Relaxed structures from a DFT study of the aqueous oxidation of the Ge-Ge bond of Ge(GeH3)F2-GeH3 (a cluster model of germanium) by peracetic acid; 3 further explicit waters

They can include metastable forms and fragments. Learned potentials proposed many of the starting structures.

The reactants' complex (2 C, 2 F, 3 Ge, 16 H and 6 O atoms, singlet), relaxed in B3LYP-D4 in a continuum of water:
29
pbc="F F F"
F 0.411 1.734 -1.884
Ge -1.265 1.897 -1.189
F -1.672 3.411 -2.114
Ge -1.01 2.673 1.126
Ge -2.637 0.133 -2.198
O -0.251 -0.429 -0.115
O -0.699 -1.045 1.088
C 0.163 -0.86 2.116
C -0.417 -1.398 3.387
O 1.236 -0.307 1.998
O 0.733 -2.363 -1.501
O 2.525 0.868 -0.244
O 3.223 -1.335 -1.711
H -1.802 3.984 1.257
H -1.569 1.606 2.075
H 0.485 2.911 1.378
H -3.649 0.782 -3.158
H -1.697 -0.815 -2.957
H -3.361 -0.605 -1.063
H 1.837 1.237 -0.83
H 0.384 -1.863 3.977
H -1.228 -2.112 3.198
H -0.818 -0.543 3.955
H 0.109 -1.214 -0.664
H 0.326 -2.382 -2.381
H 2.013 0.463 0.488
H 3.057 -0.529 -1.155
H 1.671 -2.065 -1.644
H 3.903 -1.837 -1.237

The products' complex (2 C, 2 F, 3 Ge, 16 H and 6 O atoms, singlet), relaxed in B3LYP-D4 in a continuum of water:
29
pbc="F F F"
F 3.751 1.001 0.408
Ge 2.226 0.184 -0.038
F 2.104 0.838 -1.705
Ge 2.391 -2.261 0.06
Ge 0.185 0.918 2.426
O 0.989 1.136 0.783
O -0.818 -1.577 -1.024
C -1.676 -1.277 -0.069
C -1.904 -2.396 0.905
O -2.245 -0.189 0.01
O 0.107 3.44 -0.443
O -0.377 0.224 -2.851
O -1.978 2.055 -1.635
H 2.07 -2.75 -1.352
H 1.378 -2.704 1.114
H 3.842 -2.53 0.473
H -0.11 -0.577 2.585
H -1.069 1.787 2.313
H 1.188 1.439 3.464
H -2.122 1.313 -1.008
H -2.531 -2.061 1.739
H -0.938 -2.768 1.277
H -2.398 -3.229 0.379
H 0.484 2.657 0.022
H -0.15 4.051 0.264
H 0.532 0.504 -2.637
H -0.946 0.98 -2.555
H -1.297 2.619 -1.199
H -0.687 -0.831 -1.708

An intermediate (2 C, 2 F, 3 Ge, 16 H and 6 O atoms, singlet), relaxed in B3LYP-D4 in a continuum of water:
29
pbc="F F F"
F -2.848 -0.379 1.013
Ge -1.248 -1.368 0.867
F -2.097 -2.889 1.35
Ge -1.06 -1.295 -1.572
Ge -0.107 -0.446 2.828
O -0.391 3.002 0.473
O 0.216 2.824 -0.81
C 0.999 1.727 -0.881
C 1.669 1.634 -2.216
O 1.123 0.939 0.036
O 2.654 -1.372 -0.111
O 0.627 -2.982 0.709
O -2.821 2.137 0.075
H 0.36 -1.661 -2.021
H -2.079 -2.31 -2.122
H -1.425 0.125 -2.032
H 1.413 -0.574 2.679
H -0.528 1.023 2.986
H -0.591 -1.266 4.039
H -1.334 2.663 0.306
H 1.343 2.427 -2.899
H 2.757 1.701 -2.057
H 1.447 0.645 -2.644
H 3.37 -1.276 0.535
H 2.173 -0.513 -0.085
H 1.428 -2.454 0.452
H 0.833 -3.356 1.58
H -2.869 1.207 0.395
H -3.013 2.087 -0.874

An intermediate (2 C, 2 F, 3 Ge, 16 H and 6 O atoms, singlet), relaxed in B3LYP-D4 in a continuum of water:
29
pbc="F F F"
F 1.655 1.572 -0.381
Ge -0.151 1.789 -0.645
F 0.257 3.4 -1.566
Ge -1.185 2.916 1.266
Ge -0.958 0.646 -2.657
O -0.333 -0.118 0.31
O 0.122 -0.034 1.67
C -0.702 -0.644 2.546
C -0.223 -0.423 3.952
O -1.696 -1.259 2.22
O 1.04 -1.957 -0.682
O -0.271 -3.15 -2.586
O 2.909 -0.47 -1.65
H -1.924 4.162 0.745
H -2.177 1.983 1.979
H -0.081 3.352 2.247
H -1.731 1.667 -3.511
H 0.258 0.127 -3.445
H -1.882 -0.53 -2.298
H -1.023 -2.594 -2.851
H -0.367 -1.346 4.53
H -0.849 0.367 4.397
H 0.826 -0.105 3.984
H 0.431 -1.203 -0.26
H 0.519 -2.421 -1.42
H -0.668 -3.988 -2.296
H 2.589 0.355 -1.221
H 1.826 -1.46 -1.102
H 3.789 -0.632 -1.275

A reactant or product on its own (2 F, 3 Ge, 6 H and 1 O atoms, singlet), relaxed in B3LYP-D4 in a continuum of water:
12
pbc="F F F"
F -0.653 -1.004 2.551
Ge 0.239 -0.151 1.261
F 1.357 0.772 2.308
Ge 1.371 -1.66 -0.298
O -0.914 1.075 0.746
Ge -1.426 1.585 -0.937
H 0.251 -2.388 -1.046
H 2.216 -2.594 0.573
H 2.212 -0.762 -1.208
H -0.761 0.62 -1.929
H -2.957 1.476 -0.93
H -0.933 3.03 -1.092
